Relaxed structures from a DFT study of N2 on S's site in free-standing monolayer 2H-MoS2

They can include metastable forms and reference structures, such as a clean host or a free molecule. Learned potentials proposed many of the starting structures, and made any amorphous part.

A slab (Mo36N2S71, charge +1, net moment 1 μB), relaxed in HSE06:
109
Lattice="18.902 0 0 -9.451 16.3696 0 0 0 19" pbc="T T F"
S 9.445 1.82 7.242
S 12.596 1.825 7.231
S 15.739 1.845 7.195
S -1.578 4.544 7.243
S 11.023 4.55 7.24
S 14.174 4.552 7.245
S 9.451 7.275 7.244
S 12.6 7.276 7.246
S -4.729 10.002 7.25
S 1.57 9.991 7.249
S 4.724 9.997 7.242
S 7.877 9.999 7.241
S 11.027 10.002 7.246
S -0.008 12.727 7.242
S 3.146 12.725 7.232
S 6.304 12.724 7.232
S 9.455 12.727 7.246
S 7.894 15.437 7.197
S -7.882 15.459 7.245
S -1.589 15.462 7.248
S 1.568 15.46 7.231
S 4.727 15.46 7.222
S 0.023 1.832 7.336
S 3.106 1.85 7.334
S 6.287 1.823 7.266
S 1.58 4.493 7.334
S 4.719 4.543 7.277
S 7.872 4.548 7.251
S 0.001 7.249 7.273
S -3.152 7.273 7.25
S 3.147 7.261 7.267
S 6.3 7.271 7.251
S -1.58 9.994 7.251
S -6.304 12.731 7.251
S -3.161 12.733 7.251
S -4.748 15.474 7.273
Mo 17.273 2.704 8.749
Mo 3.132 0.013 8.833
Mo 6.296 0 8.809
Mo 9.449 -0.001 8.787
Mo 12.601 0.003 8.772
Mo 15.774 0.013 8.753
Mo 4.738 2.734 8.839
Mo 7.879 2.73 8.799
Mo 11.026 2.729 8.786
Mo 14.175 2.724 8.785
Mo 0.002 5.435 8.833
Mo 3.162 5.463 8.839
Mo 6.306 5.459 8.809
Mo 9.452 5.457 8.793
Mo 12.597 5.455 8.792
Mo 15.746 5.455 8.798
Mo -1.581 8.177 8.805
Mo 1.573 8.18 8.809
Mo 4.729 8.186 8.8
Mo 7.877 8.185 8.794
Mo 11.025 8.184 8.794
Mo 14.174 8.182 8.798
Mo -3.154 10.911 8.797
Mo -0.003 10.909 8.794
Mo 3.149 10.911 8.788
Mo 6.301 10.912 8.787
Mo 9.448 10.909 8.793
Mo 12.598 10.912 8.798
Mo -4.735 13.64 8.805
Mo -1.58 13.64 8.793
Mo 1.574 13.641 8.781
Mo 4.728 13.64 8.773
Mo 7.872 13.642 8.787
Mo 11.022 13.636 8.8
Mo 9.404 16.337 8.752
Mo 1.565 2.722 8.96
S 9.459 1.815 10.338
S 12.6 1.812 10.329
S 15.767 1.798 10.326
S -1.595 4.501 10.333
S 7.888 4.548 10.349
S 11.026 4.543 10.339
S 14.167 4.542 10.338
S 6.308 7.284 10.349
S 9.452 7.275 10.342
S 12.597 7.272 10.343
S -4.729 10.001 10.346
S -1.578 10.004 10.345
S 1.574 10.01 10.345
S 4.727 10.012 10.339
S 7.873 10.004 10.34
S 11.022 10.001 10.344
S -3.151 12.729 10.345
S 0.003 12.733 10.335
S 3.153 12.738 10.327
S 6.294 12.734 10.33
S 9.442 12.725 10.34
S -7.925 15.465 10.335
S -1.57 15.456 10.344
S 1.582 15.46 10.327
S 4.74 15.469 10.306
S 7.864 15.483 10.327
S 3.231 1.801 10.411
S 6.329 1.814 10.363
S 1.599 4.625 10.411
S 4.752 4.562 10.38
S -3.158 7.272 10.35
S -0.01 7.277 10.361
S 3.16 7.301 10.363
S -6.307 12.726 10.351
S -4.729 15.451 10.361
N 0.499 2.105 10.784
N 0.149 1.903 11.805

A slab (Mo36N2S71, net moment 2 μB), relaxed in HSE06:
109
Lattice="18.902 0 0 -9.451 16.3696 0 0 0 19" pbc="T T F"
S 3.183 1.818 7.248
S -7.859 15.433 7.248
S 6.313 1.819 7.297
S 9.458 1.82 7.314
S 12.613 1.824 7.335
S 7.882 4.548 7.306
S 11.033 4.547 7.322
S 14.184 4.543 7.345
S 1.569 4.593 7.268
S 4.729 4.553 7.296
S -3.149 7.262 7.335
S -0.009 7.27 7.326
S 3.149 7.29 7.3
S 6.301 7.279 7.302
S 9.454 7.274 7.31
S 12.605 7.269 7.322
S -4.723 9.997 7.314
S -1.576 9.999 7.318
S 1.571 10.005 7.311
S 4.721 10.006 7.304
S 7.873 10.002 7.302
S 11.028 9.998 7.306
S -6.295 12.721 7.297
S -3.147 12.727 7.307
S 0.001 12.732 7.313
S 3.147 12.735 7.311
S 6.287 12.725 7.3
S 9.448 12.725 7.296
S 7.833 15.443 7.268
S -4.72 15.457 7.296
S -1.569 15.459 7.307
S 1.579 15.463 7.318
S 4.725 15.47 7.326
S -0.019 1.83 7.365
S 15.786 1.845 7.382
S -1.581 4.504 7.382
Mo 3.14 0.006 8.825
Mo 6.301 0.002 8.846
Mo 4.728 2.725 8.834
Mo 1.632 2.761 8.761
Mo 3.151 5.469 8.839
Mo 6.302 5.459 8.847
Mo 9.45 10.911 8.847
Mo -7.872 13.641 8.834
Mo -4.727 13.64 8.846
Mo 7.865 13.634 8.839
Mo 9.451 16.304 8.761
Mo 9.45 0 8.861
Mo 12.599 -0.001 8.874
Mo 15.751 0.003 8.878
Mo 7.876 2.729 8.854
Mo 11.024 2.73 8.871
Mo 14.172 2.732 8.902
Mo -0.003 5.455 8.878
Mo 9.45 5.458 8.86
Mo 12.599 5.458 8.879
Mo 15.746 5.459 8.902
Mo -4.728 8.186 8.871
Mo -1.575 8.187 8.874
Mo 1.577 8.187 8.859
Mo 4.725 8.188 8.851
Mo 7.874 8.186 8.852
Mo 11.025 8.185 8.86
Mo -6.301 10.913 8.854
Mo -3.151 10.914 8.861
Mo -0.001 10.914 8.862
Mo 3.149 10.914 8.856
Mo 6.298 10.912 8.851
Mo -1.576 13.642 8.857
Mo 1.574 13.642 8.862
Mo 4.724 13.638 8.859
Mo -1.554 2.716 8.993
S 3.118 1.822 10.367
S 6.292 1.82 10.394
S 9.441 1.819 10.409
S 12.581 1.813 10.428
S 1.592 4.521 10.381
S 4.723 4.545 10.383
S 7.869 4.548 10.401
S 11.015 4.55 10.418
S 14.161 4.556 10.445
S -3.156 7.295 10.428
S 0.01 7.283 10.417
S 3.155 7.275 10.4
S 6.299 7.275 10.398
S 9.445 7.279 10.405
S 12.593 7.284 10.418
S -4.73 10.012 10.41
S -1.575 10.012 10.414
S 1.577 10.006 10.407
S 4.726 10.003 10.401
S 7.875 10.005 10.398
S 11.022 10.009 10.401
S -6.306 12.739 10.394
S -3.156 12.738 10.403
S -0.003 12.734 10.408
S 3.15 12.729 10.407
S 6.304 12.728 10.4
S 9.451 12.736 10.383
S 4.724 15.448 10.417
S -7.895 15.486 10.367
S -4.74 15.468 10.382
S -1.583 15.462 10.403
S 1.568 15.456 10.414
S 7.907 15.459 10.381
S 15.699 1.793 10.46
S -1.579 4.606 10.46
N -0.417 2.059 10.724
N -0.071 1.86 11.752

A slab (Mo36N2S71), relaxed in HSE06:
109
Lattice="18.902 0 0 -9.451 16.3696 0 0 0 19" pbc="T T F"
S -0.025 1.833 7.562
S 3.167 1.81 7.563
S 6.307 1.818 7.592
S 9.454 1.819 7.605
S 12.606 1.822 7.611
S 15.767 1.841 7.621
S -1.587 4.523 7.621
S 7.877 4.548 7.602
S 11.029 4.548 7.609
S 14.181 4.544 7.616
S 1.575 4.563 7.566
S 4.725 4.551 7.592
S -3.151 7.27 7.611
S -0.003 7.274 7.602
S 3.151 7.276 7.601
S 6.3 7.277 7.602
S 9.451 7.275 7.606
S 12.602 7.273 7.609
S -4.724 10 7.605
S -1.574 10.001 7.606
S 1.576 10.003 7.604
S 4.726 10.003 7.604
S 7.874 10.003 7.602
S 11.026 10.002 7.602
S -6.297 12.727 7.592
S -3.147 12.729 7.601
S 0.002 12.73 7.604
S 3.151 12.731 7.604
S 6.3 12.731 7.601
S 9.447 12.731 7.592
S -7.861 15.45 7.563
S -4.719 15.457 7.589
S -1.57 15.459 7.601
S 1.578 15.461 7.606
S 4.725 15.463 7.602
S 7.862 15.452 7.566
Mo 3.146 0.003 9.121
Mo 6.3 0 9.142
Mo 15.763 0.002 9.143
Mo 1.57 2.745 9.075
Mo 4.723 2.727 9.129
Mo 7.874 2.728 9.148
Mo 0.004 5.446 9.143
Mo 3.141 5.449 9.141
Mo 6.298 5.457 9.146
Mo 1.576 8.182 9.149
Mo -6.301 10.915 9.148
Mo 9.449 10.915 9.146
Mo -7.876 13.645 9.129
Mo -4.726 13.642 9.142
Mo -1.574 13.641 9.15
Mo 4.729 13.642 9.149
Mo 7.878 13.653 9.141
Mo 9.434 16.365 9.075
Mo 9.452 0 9.152
Mo 12.603 0 9.154
Mo -1.559 2.719 9.19
Mo 11.026 2.729 9.156
Mo 14.177 2.725 9.164
Mo -3.148 5.458 9.164
Mo 9.45 5.457 9.153
Mo 12.602 5.456 9.16
Mo -4.726 8.184 9.156
Mo -1.574 8.183 9.154
Mo 4.724 8.183 9.151
Mo 7.874 8.186 9.151
Mo 11.025 8.186 9.153
Mo -3.15 10.912 9.152
Mo 0.001 10.911 9.152
Mo 3.151 10.912 9.152
Mo 6.302 10.915 9.151
Mo 1.577 13.641 9.152
N 0.1 1.762 10.406
S 3.121 1.83 10.658
S 6.29 1.819 10.688
S 9.446 1.819 10.699
S 12.596 1.815 10.707
S 15.74 1.801 10.705
S 1.562 4.508 10.683
S 4.719 4.538 10.685
S 7.87 4.546 10.696
S 11.023 4.548 10.704
S 14.175 4.548 10.713
S -1.565 4.566 10.705
S -3.149 7.282 10.707
S 0.005 7.266 10.695
S 3.147 7.264 10.694
S 6.298 7.273 10.698
S 9.448 7.277 10.7
S 12.599 7.278 10.704
S -4.728 10.008 10.699
S -1.574 10.004 10.7
S 1.577 10 10.698
S 4.727 10.003 10.698
S 7.877 10.007 10.698
S 11.024 10.009 10.696
S -6.306 12.741 10.688
S -3.154 12.735 10.696
S 0.001 12.732 10.699
S 3.154 12.732 10.698
S 6.309 12.74 10.694
S 9.455 12.742 10.685
S -7.9 15.48 10.658
S -4.738 15.468 10.681
S -1.58 15.461 10.696
S 1.576 15.459 10.7
S 4.736 15.46 10.695
S 7.903 15.492 10.683
N -0.379 2.038 11.438

A slab (Mo36N2S71, charge -1, net moment 3 μB), relaxed in HSE06:
109
Lattice="18.902 0 0 -9.451 16.3696 0 0 0 19" pbc="T T F"
S 0.001 1.819 7.487
S 3.155 1.822 7.526
S 15.746 1.82 7.528
S 1.58 4.549 7.526
S -1.581 4.552 7.528
S 0.001 7.279 7.547
S -7.875 15.452 7.527
S -4.722 15.459 7.547
S 4.724 15.459 7.547
S 7.875 15.454 7.528
S 6.302 1.819 7.553
S 9.452 1.82 7.558
S 12.6 1.821 7.554
S 4.728 4.548 7.551
S 7.876 4.548 7.559
S 11.025 4.546 7.559
S 14.176 4.549 7.551
S -3.152 7.274 7.553
S 3.151 7.276 7.553
S 6.301 7.274 7.559
S 9.452 7.275 7.561
S 12.6 7.276 7.559
S -4.725 10.003 7.558
S -1.576 10.005 7.556
S 1.576 10.003 7.556
S 4.727 10.003 7.558
S 7.875 10.003 7.559
S 11.026 10.002 7.559
S -6.302 12.731 7.552
S -3.15 12.73 7.556
S 0.002 12.732 7.557
S 3.15 12.732 7.556
S 6.302 12.729 7.554
S 9.453 12.73 7.55
S -1.574 15.461 7.556
S 1.575 15.459 7.556
Mo 0.001 0.016 9.047
Mo -1.561 2.721 9.048
Mo 1.562 2.72 9.046
Mo 3.142 0.006 9.079
Mo 6.298 0.001 9.096
Mo 9.451 0 9.102
Mo 12.605 0.001 9.097
Mo 15.76 0.004 9.08
Mo 4.717 2.726 9.091
Mo 7.873 2.728 9.102
Mo 11.028 2.728 9.102
Mo 14.185 2.728 9.092
Mo 0.002 5.446 9.079
Mo 3.144 5.45 9.091
Mo -3.146 5.451 9.091
Mo 6.299 5.455 9.101
Mo 9.451 5.456 9.105
Mo 12.603 5.455 9.101
Mo -4.724 8.183 9.102
Mo -1.575 8.181 9.097
Mo 1.575 8.182 9.097
Mo 4.724 8.183 9.102
Mo 7.876 8.185 9.105
Mo 11.026 8.185 9.105
Mo -6.301 10.915 9.102
Mo -3.15 10.913 9.102
Mo 0.001 10.912 9.101
Mo 3.151 10.913 9.102
Mo 6.302 10.915 9.102
Mo 9.451 10.915 9.101
Mo -7.878 13.648 9.091
Mo -4.728 13.643 9.096
Mo -1.575 13.642 9.101
Mo 1.576 13.642 9.101
Mo 4.728 13.643 9.097
Mo 7.88 13.649 9.092
N 0.005 1.82 10.31
S 3.116 1.821 10.621
S 6.29 1.818 10.641
S 9.452 1.819 10.647
S 12.611 1.82 10.642
S 15.784 1.82 10.621
S -1.561 4.52 10.62
S 1.56 4.516 10.621
S 4.718 4.542 10.64
S 7.872 4.546 10.648
S 11.029 4.545 10.648
S 14.186 4.543 10.641
S -3.146 7.266 10.642
S 0.001 7.261 10.635
S 3.145 7.266 10.642
S 6.298 7.272 10.648
S 12.603 7.274 10.648
S -4.724 10.004 10.647
S -1.575 10 10.645
S 1.575 9.998 10.645
S 4.727 10.004 10.647
S 7.876 10.007 10.648
S 11.026 10.006 10.648
S -6.306 12.741 10.642
S -3.154 12.733 10.645
S 0.001 12.732 10.646
S 3.153 12.735 10.645
S 6.307 12.739 10.642
S 9.453 12.742 10.64
S -7.893 15.486 10.62
S -4.737 15.468 10.634
S -1.58 15.462 10.645
S 1.579 15.461 10.645
S 4.74 15.468 10.635
S 7.894 15.488 10.621
S 9.452 7.275 10.65
N 0.001 1.82 11.513

A slab (Mo36N2S71, charge -1, net moment 1 μB), relaxed in HSE06:
109
Lattice="18.902 0 0 -9.451 16.3696 0 0 0 19" pbc="T T F"
S -0.012 1.813 7.447
S 3.183 1.805 7.445
S 1.583 4.584 7.442
S 6.311 1.816 7.491
S 9.454 1.817 7.505
S 12.6 1.816 7.502
S 15.735 1.81 7.47
S -1.576 4.549 7.477
S 7.882 4.548 7.501
S 11.031 4.546 7.507
S 14.182 4.543 7.502
S 4.733 4.552 7.483
S -3.148 7.274 7.504
S 0 7.282 7.492
S 3.154 7.286 7.493
S 6.304 7.281 7.502
S 9.455 7.278 7.508
S 12.605 7.275 7.509
S -4.724 10.005 7.511
S -1.576 10.006 7.508
S 1.574 10.008 7.504
S 4.726 10.008 7.506
S 7.877 10.008 7.508
S 11.028 10.007 7.51
S -6.302 12.736 7.505
S -3.15 12.731 7.509
S -0.002 12.731 7.508
S 3.146 12.73 7.506
S 6.299 12.732 7.505
S 9.45 12.737 7.503
S 7.861 15.448 7.473
S -7.877 15.461 7.484
S -4.723 15.457 7.494
S -1.573 15.457 7.504
S 1.571 15.457 7.505
S 4.715 15.453 7.496
Mo 1.593 2.748 8.923
Mo 3.148 0.015 9.024
Mo 6.3 0.001 9.044
Mo 18.862 0.007 9.008
Mo 4.725 2.728 9.022
Mo 7.876 2.728 9.047
Mo 14.183 2.719 9.044
Mo 17.317 2.7 9.002
Mo -3.139 5.449 9.043
Mo 0.014 5.449 9.021
Mo 3.148 5.456 9.024
Mo 6.302 5.458 9.042
Mo -1.572 8.183 9.049
Mo 1.576 8.185 9.044
Mo 4.725 8.186 9.048
Mo -7.879 13.653 9.044
Mo 7.872 13.652 9.048
Mo 3.148 16.367 9.049
Mo 6.298 16.365 9.032
Mo 9.45 -0.001 9.053
Mo 11.028 2.726 9.053
Mo 9.454 5.456 9.053
Mo 12.607 5.453 9.053
Mo -4.721 8.183 9.056
Mo 7.877 8.187 9.053
Mo 11.029 8.186 9.056
Mo -6.3 10.918 9.056
Mo -3.149 10.914 9.057
Mo 0 10.913 9.055
Mo 3.148 10.913 9.054
Mo 6.3 10.916 9.054
Mo 9.451 10.919 9.054
Mo -4.726 13.646 9.051
Mo -1.576 13.642 9.055
Mo 1.573 13.64 9.055
Mo 4.721 13.64 9.05
N -0.029 1.758 10.402
S 3.104 1.846 10.548
S 6.287 1.822 10.586
S 9.449 1.819 10.598
S 12.608 1.816 10.596
S 15.775 1.81 10.584
S -1.552 4.511 10.568
S 1.568 4.496 10.552
S 4.716 4.541 10.574
S 7.872 4.546 10.594
S 11.031 4.545 10.6
S 14.191 4.538 10.592
S -3.14 7.264 10.597
S 0.007 7.256 10.584
S 3.146 7.262 10.587
S 6.298 7.272 10.595
S 9.452 7.275 10.601
S 12.607 7.272 10.602
S -4.725 10.004 10.603
S -1.573 9.999 10.602
S 1.575 9.998 10.599
S 4.724 10.002 10.599
S 7.876 10.008 10.601
S 11.026 10.009 10.602
S -6.306 12.746 10.598
S -3.154 12.736 10.603
S -0.001 12.731 10.603
S 3.149 12.732 10.601
S 6.301 12.739 10.598
S 9.451 12.747 10.595
S -7.9 15.493 10.569
S -4.74 15.476 10.585
S -1.581 15.464 10.599
S 1.574 15.46 10.601
S 4.73 15.463 10.591
S 7.876 15.483 10.591
N -0.037 1.801 11.558

A slab (Mo36N2S71, charge +2), relaxed in rev-vdW-DF2:
109
Lattice="19.0201 0 0 -9.5101 16.4719 0 0 0 19" pbc="T T F"
S 0.031 1.812 7.848
S 3.153 1.845 7.848
S 6.335 1.835 7.793
S 9.502 1.83 7.774
S 12.664 1.826 7.775
S 15.831 1.819 7.784
S -1.585 4.598 7.784
S 4.743 4.583 7.822
S 7.912 4.584 7.786
S 11.078 4.583 7.767
S 14.25 4.584 7.766
S -3.175 7.336 7.775
S 0.013 7.313 7.813
S 3.173 7.302 7.83
S 6.333 7.324 7.806
S 9.495 7.329 7.782
S 12.666 7.332 7.767
S -4.759 10.073 7.774
S -1.577 10.063 7.787
S 1.598 10.055 7.809
S 4.761 10.063 7.816
S 7.919 10.071 7.805
S 11.081 10.073 7.786
S -6.346 12.813 7.793
S -3.169 12.812 7.783
S 0.011 12.805 7.791
S 3.186 12.806 7.809
S 6.358 12.818 7.83
S 9.497 12.818 7.822
S 4.769 15.549 7.813
S -7.946 15.564 7.847
S -4.76 15.56 7.797
S -1.584 15.556 7.783
S 1.592 15.551 7.787
S 1.595 4.535 7.87
S 7.965 15.569 7.87
Mo 9.513 0.002 9.349
Mo 11.085 2.752 9.339
Mo 14.239 2.755 9.343
Mo 9.504 5.496 9.347
Mo 12.665 5.499 9.334
Mo 15.829 5.509 9.342
Mo 11.087 8.238 9.347
Mo 14.254 8.241 9.339
Mo -3.171 10.978 9.349
Mo 6.345 -0.001 9.359
Mo 12.679 0.006 9.359
Mo 15.853 0.007 9.387
Mo 7.929 2.75 9.352
Mo 4.779 2.75 9.387
Mo 17.366 2.785 9.366
Mo -0.005 5.484 9.387
Mo 3.172 5.482 9.418
Mo 6.342 5.494 9.376
Mo -1.59 8.234 9.359
Mo 1.589 8.229 9.388
Mo 4.759 8.232 9.387
Mo 7.924 8.237 9.369
Mo 0.003 10.977 9.364
Mo 3.176 10.978 9.382
Mo 6.345 10.98 9.387
Mo 9.508 10.977 9.376
Mo 12.678 10.975 9.352
Mo -4.752 13.722 9.359
Mo -1.581 13.724 9.352
Mo 1.591 13.726 9.364
Mo 4.763 13.726 9.388
Mo 7.934 13.73 9.418
Mo 11.102 13.704 9.387
Mo -6.326 16.464 9.391
Mo 0.04 0.005 9.469
Mo 1.601 2.708 9.469
N -0.355 2.035 10.62
S 6.375 1.824 10.936
S 9.514 1.834 10.916
S 12.657 1.843 10.916
S 15.779 1.848 10.936
S -1.636 4.628 10.936
S 7.938 4.576 10.928
S 11.09 4.582 10.91
S 14.236 4.592 10.909
S -3.193 7.335 10.916
S -0.013 7.326 10.945
S 6.351 7.321 10.949
S 9.515 7.318 10.925
S 12.672 7.322 10.91
S -4.756 10.061 10.916
S -1.591 10.066 10.926
S 1.582 10.069 10.947
S 7.931 10.056 10.949
S 11.102 10.055 10.928
S -6.317 12.785 10.935
S -3.163 12.804 10.921
S 0 12.812 10.928
S 3.166 12.813 10.947
S -4.729 15.542 10.942
S -1.575 15.554 10.921
S 1.582 15.562 10.926
S 4.744 15.565 10.945
S 3.269 1.815 10.972
S 1.576 4.575 10.989
S 4.784 4.577 10.966
S 3.175 7.329 10.966
S 4.758 10.065 10.955
S 6.336 12.803 10.966
S 9.523 12.786 10.966
S -7.862 15.479 10.972
S 7.921 15.564 10.989
N 0.517 1.532 11.234

A slab (Mo36N2S71, charge +1, net moment 1 μB), relaxed in rev-vdW-DF2:
109
Lattice="19.0201 0 0 -9.5101 16.4719 0 0 0 19" pbc="T T F"
S -0.016 1.84 7.605
S 3.177 1.838 7.599
S 6.344 1.834 7.621
S 9.513 1.833 7.628
S 12.686 1.835 7.64
S 1.589 4.575 7.618
S 4.757 4.58 7.626
S 7.927 4.579 7.628
S 11.097 4.579 7.635
S 14.268 4.574 7.645
S -3.171 7.314 7.64
S 0.001 7.314 7.634
S 3.174 7.316 7.632
S 6.342 7.321 7.63
S 9.51 7.321 7.631
S 12.678 7.318 7.635
S -4.756 10.062 7.629
S -1.584 10.06 7.63
S 1.59 10.062 7.629
S 4.759 10.064 7.631
S 7.926 10.064 7.63
S 11.093 10.063 7.628
S -6.342 12.806 7.621
S -3.169 12.808 7.623
S 0.004 12.809 7.626
S 3.176 12.81 7.629
S 6.346 12.81 7.632
S 9.507 12.808 7.626
S -7.928 15.547 7.6
S -4.754 15.556 7.614
S -1.582 15.558 7.623
S 1.591 15.558 7.629
S 4.762 15.559 7.634
S 7.928 15.554 7.618
S 15.871 1.852 7.67
S -1.594 4.546 7.67
Mo 3.159 0.006 9.171
Mo 6.338 0.002 9.186
Mo 9.511 0.001 9.195
Mo 12.684 0 9.202
Mo 15.862 0 9.205
Mo 1.591 2.741 9.16
Mo 4.754 2.746 9.188
Mo 7.924 2.747 9.195
Mo 11.093 2.748 9.202
Mo 14.26 2.748 9.219
Mo 0.006 5.48 9.205
Mo 3.168 5.483 9.2
Mo 6.341 5.491 9.197
Mo 9.509 5.492 9.2
Mo 12.678 5.492 9.209
Mo 15.845 5.493 9.219
Mo -1.583 8.232 9.202
Mo 1.59 8.231 9.199
Mo 4.758 8.233 9.2
Mo 7.926 8.236 9.2
Mo 11.094 8.236 9.201
Mo 14.262 8.236 9.202
Mo -6.342 10.981 9.195
Mo -3.17 10.98 9.195
Mo 0.003 10.978 9.195
Mo 3.174 10.979 9.198
Mo 6.344 10.98 9.2
Mo 9.51 10.98 9.197
Mo -7.926 13.727 9.188
Mo -4.758 13.727 9.187
Mo -1.585 13.726 9.191
Mo 1.589 13.726 9.195
Mo 4.762 13.725 9.199
Mo 7.931 13.732 9.2
Mo -9.504 16.469 9.16
Mo -1.566 2.734 9.265
N 0.099 1.773 10.427
S 3.157 1.83 10.744
S -7.931 15.569 10.744
S -4.767 15.564 10.748
S 6.337 1.828 10.758
S 9.505 1.829 10.765
S 12.667 1.826 10.776
S 15.814 1.805 10.785
S 1.584 4.547 10.764
S -1.581 4.619 10.785
S 4.758 4.57 10.764
S 7.923 4.574 10.767
S 11.089 4.577 10.773
S 14.255 4.581 10.79
S -3.173 7.334 10.776
S 0.007 7.319 10.77
S 3.173 7.315 10.768
S 6.342 7.319 10.769
S 9.509 7.321 10.77
S 12.676 7.326 10.773
S -4.757 10.071 10.766
S -1.584 10.068 10.765
S 1.588 10.064 10.765
S 4.758 10.065 10.768
S 7.928 10.066 10.769
S 11.095 10.068 10.767
S -6.34 12.815 10.758
S -3.173 12.815 10.758
S 0 12.811 10.761
S 3.173 12.81 10.765
S 6.347 12.812 10.768
S 9.516 12.811 10.764
S -1.589 15.557 10.758
S 1.584 15.555 10.765
S 4.76 15.551 10.769
S 7.949 15.572 10.764
N -0.505 2.122 11.401

A slab (Mo36N2S71, net moment 2 μB), relaxed in rev-vdW-DF2:
109
Lattice="19.0201 0 0 -9.5101 16.4719 0 0 0 19" pbc="T T F"
S 0 1.83 7.457
S 3.175 1.835 7.488
S 6.34 1.832 7.515
S 9.51 1.831 7.519
S 12.68 1.832 7.514
S 15.845 1.835 7.487
S -1.591 4.578 7.487
S 1.592 4.578 7.488
S 4.756 4.576 7.512
S 7.925 4.576 7.52
S 11.094 4.576 7.519
S 14.264 4.576 7.511
S -3.172 7.32 7.514
S 0 7.321 7.508
S 3.172 7.32 7.515
S 6.341 7.321 7.52
S 9.51 7.321 7.521
S 12.679 7.321 7.519
S -4.756 10.066 7.519
S -1.586 10.066 7.517
S 1.586 10.066 7.517
S 4.756 10.065 7.519
S 7.926 10.065 7.52
S 11.095 10.066 7.52
S -6.341 12.811 7.515
S -3.171 12.811 7.517
S 0 12.812 7.518
S 3.171 12.811 7.517
S 6.342 12.81 7.514
S 9.51 12.81 7.512
S 7.927 15.55 7.487
S -7.926 15.55 7.488
S -4.755 15.557 7.509
S -1.585 15.558 7.517
S 1.585 15.558 7.517
S 4.755 15.557 7.508
Mo 0 0.012 9.032
Mo -1.575 2.74 9.031
Mo 1.575 2.739 9.033
Mo 3.158 0.007 9.063
Mo 6.336 0.002 9.081
Mo 9.51 0.001 9.086
Mo 12.684 0.002 9.08
Mo 15.862 0.007 9.062
Mo 4.746 2.744 9.077
Mo 7.923 2.746 9.086
Mo 11.098 2.746 9.086
Mo 14.274 2.744 9.075
Mo -3.165 5.484 9.075
Mo 0 5.477 9.062
Mo 3.165 5.484 9.076
Mo 6.338 5.49 9.086
Mo 9.51 5.49 9.088
Mo 12.682 5.49 9.085
Mo -4.754 8.234 9.086
Mo -1.584 8.232 9.081
Mo 1.585 8.232 9.081
Mo 4.754 8.234 9.086
Mo 7.925 8.236 9.089
Mo 11.095 8.236 9.089
Mo -6.341 10.983 9.086
Mo -3.17 10.981 9.086
Mo 0 10.98 9.085
Mo 3.171 10.981 9.086
Mo 6.342 10.983 9.086
Mo 9.51 10.984 9.086
Mo -7.928 13.735 9.076
Mo -4.759 13.729 9.081
Mo -1.586 13.727 9.085
Mo 1.586 13.727 9.085
Mo 4.759 13.729 9.08
Mo 7.929 13.735 9.076
N -0.001 1.831 10.343
S 3.137 1.834 10.629
S 6.33 1.831 10.649
S 12.691 1.831 10.648
S 15.883 1.834 10.628
S -1.571 4.545 10.628
S 1.571 4.545 10.629
S 4.747 4.571 10.648
S 14.273 4.571 10.647
S -3.165 7.312 10.648
S 0 7.303 10.641
S 3.165 7.312 10.649
S -6.346 12.82 10.649
S 6.346 12.82 10.649
S 9.51 12.821 10.648
S -7.945 15.584 10.629
S -4.771 15.566 10.642
S 4.771 15.566 10.64
S 7.944 15.584 10.629
S 9.511 1.83 10.653
S 7.923 4.574 10.655
S 11.098 4.574 10.655
S 6.338 7.319 10.655
S 9.51 7.321 10.657
S 12.683 7.319 10.655
S -4.755 10.066 10.654
S -1.584 10.061 10.651
S 1.585 10.062 10.651
S 4.755 10.066 10.654
S 7.926 10.069 10.655
S 11.095 10.069 10.655
S -3.174 12.814 10.652
S 0 12.812 10.652
S 3.174 12.815 10.651
S -1.589 15.559 10.651
S 1.59 15.559 10.651
N -0.002 1.831 11.543
